Relaxed point defects in NbZr2Si2 (P4/mbm)

Each is one defect in a periodic cell, named by the atoms that it adds and removes. Nearby atoms may have rearranged, and its site needn't be the most stable one. Unless it was free, the lattice is the bulk crystal's, which may come from another functional.

One Zr vacancy (Nb12Si24Zr23), relaxed in r2SCAN:
59
Lattice="6.8821 6.8821 0 -6.8821 6.8821 0 0 0 11.2448" pbc="T T T"
Nb 0.001 0.004 0.006
Si 0.868 2.612 0.019
Nb -3.437 3.442 0.006
Nb 3.446 3.449 0.007
Si -0.829 4.31 0.019
Nb 0.008 6.887 0.007
Si 4.28 7.721 0.007
Si 0.853 9.465 0
Si -0.858 11.176 0
Si 2.53 5.971 0.091
Zr -1.203 2.239 1.874
Zr -2.23 5.68 1.874
Zr 4.658 5.664 1.874
Zr -4.643 8.093 1.874
Zr 2.223 8.099 1.874
Zr -1.212 9.111 1.874
Zr 1.214 11.537 1.874
Nb 0.001 0.004 3.742
Si 0.868 2.612 3.729
Nb -3.437 3.442 3.742
Nb 3.446 3.449 3.741
Si -0.829 4.31 3.729
Si 2.53 5.971 3.657
Nb 0.008 6.887 3.741
Si 4.28 7.721 3.741
Si 0.853 9.465 3.748
Si -0.858 11.176 3.748
Si -4.295 6.028 3.751
Si -2.582 7.742 3.754
Zr -1.204 2.237 5.606
Zr 1.216 4.657 5.627
Zr -2.231 5.667 5.617
Zr 4.643 5.677 5.609
Zr -4.656 8.092 5.617
Zr 2.236 8.084 5.609
Zr -1.21 9.113 5.636
Zr 1.209 11.533 5.615
Nb -0.001 0.002 7.497
Si 0.852 2.583 7.497
Nb -3.439 3.44 7.497
Si -0.858 4.293 7.497
Si -4.298 6.026 7.497
Si 2.591 6.032 7.497
Nb -0.003 6.886 7.497
Si -2.591 7.732 7.497
Si 4.302 7.743 7.497
Si 0.868 9.469 7.497
Nb -3.437 10.321 7.497
Si -0.854 11.191 7.497
Zr -1.204 2.237 9.387
Zr 1.216 4.657 9.366
Zr -2.231 5.667 9.376
Zr 4.643 5.677 9.384
Zr -4.656 8.092 9.376
Zr 2.236 8.084 9.384
Zr -1.21 9.113 9.357
Zr 1.209 11.533 9.378
Si -4.295 6.028 11.243
Si -2.582 7.742 11.239

One Nb vacancy (Nb11Si24Zr24), relaxed in r2SCAN:
59
Lattice="6.8821 6.8821 0 -6.8821 6.8821 0 0 0 11.2448" pbc="T T T"
Si 0.867 2.627 0
Nb -3.441 3.441 0
Nb 3.441 3.441 0
Si -0.842 4.301 0
Si -4.255 6.015 0
Si 2.581 6.04 0
Nb 0 6.882 0
Si -2.581 7.724 0
Si 4.255 7.749 0
Si 0.842 9.463 0
Si -0.867 11.137 0
Zr -1.204 2.234 1.866
Zr 1.216 4.662 1.869
Zr -2.22 5.666 1.869
Zr 4.648 5.678 1.866
Zr -4.648 8.086 1.866
Zr 2.22 8.098 1.869
Zr -1.216 9.103 1.869
Zr 1.204 11.53 1.866
Si 0.857 2.578 3.741
Nb -3.441 3.441 3.73
Nb 3.441 3.441 3.73
Si -0.857 4.289 3.743
Si -4.304 6.025 3.741
Si 2.593 6.025 3.743
Nb 0 6.882 3.749
Si -2.593 7.739 3.743
Si 4.304 7.739 3.741
Si 0.857 9.475 3.743
Si -0.857 11.186 3.741
Nb 0 0 3.834
Zr -1.213 2.234 5.622
Zr 1.211 4.65 5.622
Zr -2.232 5.671 5.622
Zr 4.648 5.669 5.622
Zr -4.648 8.095 5.622
Zr 2.232 8.093 5.622
Zr -1.211 9.114 5.622
Zr 1.213 11.53 5.622
Nb 0 0 7.411
Si 0.857 2.578 7.504
Nb -3.441 3.441 7.515
Nb 3.441 3.441 7.515
Si -0.857 4.289 7.502
Si -4.304 6.025 7.504
Si 2.593 6.025 7.502
Nb 0 6.882 7.495
Si -2.593 7.739 7.502
Si 4.304 7.739 7.504
Si 0.857 9.475 7.502
Si -0.857 11.186 7.504
Zr -1.204 2.234 9.379
Zr 1.216 4.662 9.376
Zr -2.22 5.666 9.376
Zr 4.648 5.678 9.379
Zr -4.648 8.086 9.379
Zr 2.22 8.098 9.376
Zr -1.216 9.103 9.376
Zr 1.204 11.53 9.379

One Si vacancy (Nb12Si23Zr24), relaxed in r2SCAN:
59
Lattice="6.8821 6.8821 0 -6.8821 6.8821 0 0 0 11.2448" pbc="T T T"
Si 0.859 2.596 0
Nb -3.443 3.447 0
Nb 3.427 3.428 0
Si -0.845 4.3 0
Si -4.294 6.029 0
Nb -6.876 6.88 0
Nb -0.013 6.869 0
Si -2.58 7.743 0
Si 4.263 7.704 0
Si 0.854 9.449 0
Si -0.874 11.177 0
Zr -1.208 2.233 1.853
Zr 1.202 4.643 1.871
Zr -2.228 5.675 1.863
Zr 4.664 5.682 1.876
Zr -4.648 8.095 1.863
Zr 2.241 8.105 1.876
Zr -1.209 9.114 1.869
Zr 1.21 11.533 1.869
Si 0.853 2.586 3.741
Nb 3.437 3.444 3.743
Si -0.855 4.294 3.741
Si -4.296 6.027 3.748
Si 2.588 6.029 3.716
Nb 0.003 6.878 3.743
Nb 6.874 6.876 3.734
Si -2.582 7.741 3.745
Si 4.302 7.743 3.746
Si 0.856 9.464 3.745
Nb 3.435 10.316 3.734
Si -0.859 11.179 3.745
Zr -1.209 2.232 5.622
Zr 1.214 4.655 5.622
Zr -2.227 5.676 5.622
Zr 4.648 5.677 5.622
Zr -4.647 8.096 5.622
Zr 2.236 8.089 5.622
Zr -1.21 9.113 5.622
Zr 1.209 11.532 5.622
Si 0.853 2.586 7.503
Nb 3.437 3.444 7.501
Si -0.855 4.294 7.503
Si -4.296 6.027 7.497
Si 2.588 6.029 7.529
Nb 0.003 6.878 7.501
Nb 6.874 6.876 7.511
Si -2.582 7.741 7.5
Si 4.302 7.743 7.499
Si 0.856 9.464 7.5
Nb 3.435 10.316 7.511
Si -0.859 11.179 7.5
Zr -1.208 2.233 9.391
Zr 1.202 4.643 9.374
Zr -2.228 5.675 9.382
Zr 4.664 5.682 9.369
Zr -4.648 8.095 9.382
Zr 2.241 8.105 9.369
Zr -1.209 9.114 9.375
Zr 1.21 11.533 9.376
